Relaxed structures: Fm-3m SrSe(100) on I-42d SiO2(110)

5 cells of SrSe(100) on 4 of SiO2(110), with [01-3] along [1-11]; the film is strained by +4.4% and −1.1% in the plane and −0.3% along its normal. The learned potential PET-MAD placed the film on the substrate, for up to three pairs of terminations. DFT then relaxed up to 6 Å on each side of the interface, with the rest of the substrate held and the rest of the film rigid, and the same atoms of each slab alone.

The interface (88 O, 30 Se, 44 Si and 30 Sr atoms), relaxed in r2SCAN+rVV10:
192
Lattice="10.0499 0 0 -0.5495 10.0349 0 0 0 50.4" pbc="T T F"
O 0.726 2.079 7.073
O 5.751 2.079 7.073
O 0.452 7.096 7.073
O 5.477 7.096 7.073
Si 1.906 2.477 7.928
Si 6.931 2.477 7.928
Si 1.631 7.495 7.928
Si 6.656 7.495 7.928
O 2.495 3.944 8.207
O 7.52 3.944 8.207
O 2.22 8.961 8.207
O 7.245 8.961 8.207
O 2.734 1.488 8.895
O 7.759 1.488 8.895
O 2.459 6.505 8.895
O 7.484 6.505 8.895
Si 2.254 4.988 9.418
Si 7.279 4.988 9.418
Si 1.98 10.005 9.418
Si 7.005 10.005 9.418
O 0.75 4.742 9.949
O 5.775 4.742 9.949
O 0.476 9.76 9.949
O 5.501 9.76 9.949
O 3.265 4.736 10.645
O 8.29 4.736 10.645
O 2.99 9.754 10.645
O 8.015 9.754 10.645
Si 0.012 0 11.171
Si 5.037 0 11.171
Si -0.263 5.017 11.171
Si 4.762 5.017 11.171
O 0.188 1.528 11.659
O 5.213 1.528 11.659
O -0.087 6.546 11.659
O 4.938 6.546 11.659
O 0.05 4.034 12.41
O 5.075 4.034 12.41
O -0.225 9.051 12.41
O 4.8 9.051 12.41
Si -0.137 2.509 12.901
Si 4.888 2.509 12.901
Si -0.412 7.526 12.901
Si 4.613 7.526 12.901
O 3.375 2.238 13.392
O 8.4 2.238 13.392
O 3.1 7.255 13.392
O 8.125 7.255 13.392
O 0.863 2.238 14.137
O 5.888 2.238 14.137
O 0.588 7.255 14.137
O 5.613 7.255 14.137
Si 2.375 2.509 14.628
Si 7.4 2.509 14.628
Si 2.1 7.526 14.628
Si 7.125 7.526 14.628
O 2.563 4.034 15.119
O 7.588 4.034 15.119
O 2.288 9.051 15.119
O 7.313 9.051 15.119
O 2.7 1.525 15.865
O 7.725 1.525 15.865
O 2.425 6.543 15.865
O 7.45 6.543 15.865
Si 2.513 0 16.356
Si 7.537 0 16.356
Si 2.238 5.017 16.356
Si 7.263 5.017 16.356
O 0.725 4.747 16.846
O 5.75 4.747 16.846
O 0.45 9.764 16.846
O 5.475 9.764 16.846
O 3.238 4.747 17.592
O 8.263 4.747 17.592
O 2.963 9.764 17.592
O 7.988 9.764 17.592
Si 0 0 18.083
Si 5.025 0 18.083
Si -0.275 5.017 18.083
Si 4.75 5.017 18.083
O 0.188 1.525 18.574
O 5.213 1.525 18.574
O -0.087 6.543 18.574
O 4.938 6.543 18.574
O 0.05 4.034 19.319
O 5.075 4.034 19.319
O -0.225 9.051 19.319
O 4.8 9.051 19.319
Si -0.137 2.509 19.81
Si 4.888 2.509 19.81
Si -0.412 7.526 19.81
Si 4.613 7.526 19.81
O 3.093 7.146 20.216
O 8.11 7.162 20.176
O 8.4 2.301 20.307
O 3.413 2.372 20.499
O 5.922 2.212 21.023
O 5.599 7.228 21.041
O 0.874 2.318 21.063
O 0.565 7.231 21.052
Si 7.139 7.542 21.396
Si 2.113 7.46 21.45
Si 7.407 2.511 21.561
Si 2.343 2.488 21.722
O 7.376 9.114 21.657
O 2.396 8.997 21.835
O 7.484 4.026 22.132
O 2.464 3.882 22.574
O 7.843 1.494 22.743
O 2.419 6.492 22.696
O 7.523 6.626 22.674
O 2.528 1.334 22.834
Si 7.031 9.951 23.008
Si 1.993 9.796 23.185
Si 7.275 5.146 23.265
O 5.464 9.764 23.302
Si 2.285 5.15 23.561
O 0.527 9.245 23.601
O 5.801 5.033 23.929
O 4.719 7.437 24.147
O 7.99 9.334 24.141
O 0.859 5.145 24.326
O 3.06 9.495 24.341
O 8.33 4.923 24.472
Si 4.63 9.046 24.506
Si 9.453 8.94 24.722
O 3.378 5.251 24.797
Si 4.855 6.002 24.832
Si 9.606 5.665 25.127
O 9.418 7.285 25.084
O 5.205 9.376 25.909
O -0.38 9.667 26.097
Se 5.624 6.228 26.966
Se 9.667 4.878 27.27
Sr 0.947 1.232 27.626
Sr 8.669 8.019 27.63
Sr 6.724 3.414 27.673
Sr 2.676 5.528 27.664
Se 3.738 2.628 27.824
Sr 4.396 9.819 27.932
Se 1.719 8.381 28.031
Se 7.945 0.771 28.076
Se 6.79 3.715 30.834
Se 8.547 7.588 30.838
Se 0.877 1.635 30.893
Sr 3.816 2.606 30.892
Sr 9.756 4.627 30.923
Se 2.678 5.571 30.87
Sr 1.507 8.604 30.947
Sr 7.982 0.627 30.977
Sr 5.606 6.634 30.991
Se 4.49 9.59 31.02
Se 7.966 0.604 34.028
Sr 0.876 1.608 34.028
Se 3.836 2.611 34.028
Sr 6.796 3.615 34.028
Se 9.756 4.618 34.028
Sr 2.666 5.622 34.028
Se 5.626 6.625 34.028
Sr 8.586 7.629 34.028
Se 1.497 8.632 34.028
Sr 4.457 9.636 34.028
Sr 7.966 0.604 37.144
Se 0.876 1.608 37.144
Sr 3.836 2.611 37.144
Se 6.796 3.615 37.144
Sr 9.756 4.618 37.144
Se 2.666 5.622 37.144
Sr 5.626 6.625 37.144
Se 8.586 7.629 37.144
Sr 1.497 8.632 37.144
Se 4.457 9.636 37.144
Se 7.969 0.606 40.241
Se 3.839 2.613 40.241
Se 9.759 4.62 40.241
Se 5.629 6.627 40.241
Se 1.499 8.633 40.241
Sr 0.878 1.617 40.265
Sr 6.798 3.624 40.265
Sr 2.668 5.631 40.265
Sr 8.588 7.638 40.265
Sr 4.458 9.645 40.265
Sr 7.966 0.609 43.285
Sr 3.836 2.616 43.285
Sr 9.757 4.623 43.285
Sr 5.627 6.63 43.285
Sr 1.497 8.637 43.285
Se 0.877 1.612 43.369
Se 6.797 3.619 43.369
Se 2.667 5.626 43.369
Se 8.587 7.633 43.369
Se 4.458 9.64 43.369

The strained slab of Fm-3m SrSe(100) alone (30 Se and 30 Sr atoms), relaxed in r2SCAN+rVV10:
60
Lattice="10.0499 0 0 -0.5495 10.0349 0 0 0 28.8" pbc="T T F"
Se 7.968 0.609 6.616
Se 3.84 2.615 6.62
Se 9.76 4.62 6.621
Se 5.628 6.631 6.619
Se 1.5 8.635 6.62
Sr 0.879 1.609 6.701
Sr 6.8 3.616 6.701
Sr 2.672 5.623 6.702
Sr 8.591 7.631 6.702
Sr 4.463 9.638 6.701
Sr 7.969 0.606 9.72
Se 0.878 1.612 9.746
Sr 3.84 2.614 9.719
Se 6.799 3.616 9.746
Sr 9.76 4.62 9.72
Se 2.669 5.625 9.746
Sr 5.63 6.628 9.72
Se 8.588 7.631 9.746
Sr 1.5 8.634 9.718
Se 4.459 9.639 9.746
Se 7.97 0.604 12.843
Sr 0.88 1.608 12.843
Se 3.84 2.611 12.843
Sr 6.8 3.615 12.843
Se 9.76 4.618 12.843
Sr 2.67 5.622 12.843
Se 5.63 6.625 12.843
Sr 8.591 7.629 12.843
Se 1.501 8.632 12.843
Sr 4.461 9.636 12.843
Sr 7.97 0.604 15.959
Se 0.88 1.608 15.959
Sr 3.84 2.611 15.959
Se 6.8 3.615 15.959
Sr 9.76 4.618 15.959
Se 2.67 5.622 15.959
Sr 5.63 6.625 15.959
Se 8.591 7.629 15.959
Sr 1.501 8.632 15.959
Se 4.461 9.636 15.959
Se 7.973 0.606 19.056
Sr 0.882 1.617 19.081
Se 3.843 2.613 19.056
Sr 6.802 3.624 19.081
Se 9.763 4.62 19.056
Sr 2.672 5.631 19.081
Se 5.633 6.627 19.056
Sr 8.592 7.638 19.081
Se 1.503 8.634 19.056
Sr 4.463 9.645 19.081
Sr 7.97 0.61 22.1
Sr 3.84 2.616 22.1
Sr 9.761 4.623 22.1
Sr 5.631 6.63 22.1
Sr 1.501 8.637 22.1
Se 0.881 1.612 22.184
Se 6.801 3.619 22.184
Se 2.671 5.626 22.184
Se 8.591 7.633 22.184
Se 4.462 9.64 22.184
